Relaxed surfaces of La2Ni7Al3 (P2/m)

Miller indices refer to the conventional cell with roughly a = 5.2 Å, b = 4.1 Å, c = 8.8 Å, beta = 90.9°. A slab's termination, or an adsorbate's site, needn't be the most stable one. Unless it was free, the lattice is the bulk crystal's, which may come from another functional.

A (001) slab (6 Al, 4 La and 14 Ni atoms), relaxed in r2SCAN with the first 11 atoms held:
24
Lattice="4.0321 0 0 0 5.1646 0 0 0 31.6341" pbc="T T F"
Ni 0 1.324 12.181
Ni 2.016 0 12.914
Ni 2.016 2.582 12.914
Ni 0 3.841 13.646
La 0 1.241 14.986
Al 2.016 3.883 15.044
Ni 0 3.786 16.591
Al 2.016 2.486 17.299
Ni 2.016 5.068 17.299
Ni 0 1.185 18.008
Al 2.016 1.088 19.555
Ni 0 4.03 8.273
Al 2.016 2.629 8.356
Ni 2.016 0.052 8.737
Ni 0 1.413 9.104
Al 2.016 1.288 10.778
La 0 3.922 10.84
La 0 3.736 19.611
Ni 0 1.135 20.998
Ni 2.016 2.351 21.723
Ni 2.016 5.035 21.727
Ni 0 3.679 22.354
Al 2.016 3.684 23.712
La 0 1.102 23.775

A (10-1) slab (9 Al, 6 La and 21 Ni atoms), relaxed in r2SCAN with the first 12 atoms held:
36
Lattice="4.0321 0 0 0 10.0816 0 0 0 27.6955" pbc="T T F"
Ni 0 2.469 12.313
Ni 0 7.519 12.345
Al 2.016 8.756 12.997
Ni 2.016 1.221 13.079
Ni 2.016 6.261 13.079
Al 2.016 3.767 13.16
Ni 0 5.003 13.812
Ni 0 10.054 13.844
Ni 2.016 4.988 15.325
La 0 7.403 15.268
Al 2.016 10.029 15.325
La 0 2.573 15.382
Ni 0 9.984 8.192
Ni 0 4.915 8.303
Al 2.016 1.266 8.368
Al 2.016 6.334 8.48
Ni 2.016 8.843 8.723
Ni 2.016 3.784 8.825
Ni 0 7.535 9.091
Ni 0 2.432 9.218
Al 2.016 2.481 10.833
Ni 2.016 7.549 10.799
La 0 9.937 10.784
La 0 5.154 10.872
Ni 0 10.031 16.825
Ni 0 4.962 16.911
Al 2.016 6.188 17.544
Ni 2.016 8.771 17.506
Ni 2.016 3.744 17.593
Al 2.016 1.143 17.66
Ni 0 2.44 18.187
Ni 0 7.524 18.273
Ni 2.016 2.444 19.635
Al 2.016 7.722 19.67
La 0 4.723 19.801
La 0 0.313 20.036

A (101) slab (9 Al, 6 La and 21 Ni atoms), relaxed in r2SCAN with the first 12 atoms held:
36
Lattice="4.0321 0 0 0 10.2777 0 0 0 27.4704" pbc="T T F"
Ni 0 3.856 12.234
Ni 0 8.962 12.227
Ni 2.016 0 12.975
Al 2.016 2.486 12.958
Al 2.016 5.139 12.975
Al 2.016 7.792 12.992
Ni 0 1.315 13.723
Ni 0 6.422 13.716
La 0 9.156 15.114
Ni 2.016 1.346 15.179
La 0 3.814 15.243
Ni 2.016 6.485 15.179
Ni 0 6.469 8.177
Ni 0 1.172 8.271
Al 2.016 10.011 8.441
Al 2.016 2.519 8.522
Al 2.016 5.144 8.488
Ni 2.016 7.576 8.735
Ni 0 3.789 9.066
Ni 0 8.901 9.089
La 0 6.445 10.741
La 0 1.124 10.818
Ni 2.016 3.792 10.753
Ni 2.016 8.94 10.762
Ni 0 1.404 16.722
Ni 0 6.526 16.7
Al 2.016 5.195 17.336
Al 2.016 0.238 17.406
Ni 2.016 2.659 17.447
Al 2.016 7.79 17.384
Ni 0 3.982 18.096
Ni 0 9.101 18.057
Ni 2.016 4.088 19.427
Ni 2.016 9.165 19.354
La 0 1.59 19.581
La 0 6.393 19.687

A (100) slab (6 Al, 4 La and 14 Ni atoms), relaxed in r2SCAN with the first 10 atoms held:
24
Lattice="4.0321 0 0 0 8.7728 0 0 0 25.9668" pbc="T T F"
Al 2.016 2.157 11.636
Ni 0 0.762 11.709
Ni 0 3.706 11.699
La 0 6.728 11.688
Ni 2.016 0.057 12.983
Al 2.016 4.443 12.983
La 0 2.159 14.279
Ni 0 5.18 14.268
Al 2.016 6.729 14.331
Ni 0 8.125 14.258
Ni 2.016 0.045 8.172
Al 2.016 6.49 9.036
La 0 2.153 9.077
Ni 0 7.924 9.157
Ni 0 5.203 9.527
Ni 2.016 0.068 10.434
Ni 2.016 4.365 10.464
Ni 2.016 0.034 15.536
Ni 2.016 4.498 15.49
Ni 0 0.891 16.538
Ni 0 3.609 16.81
Al 2.016 2.095 16.931
La 0 6.911 16.903
Al 2.016 4.518 17.846
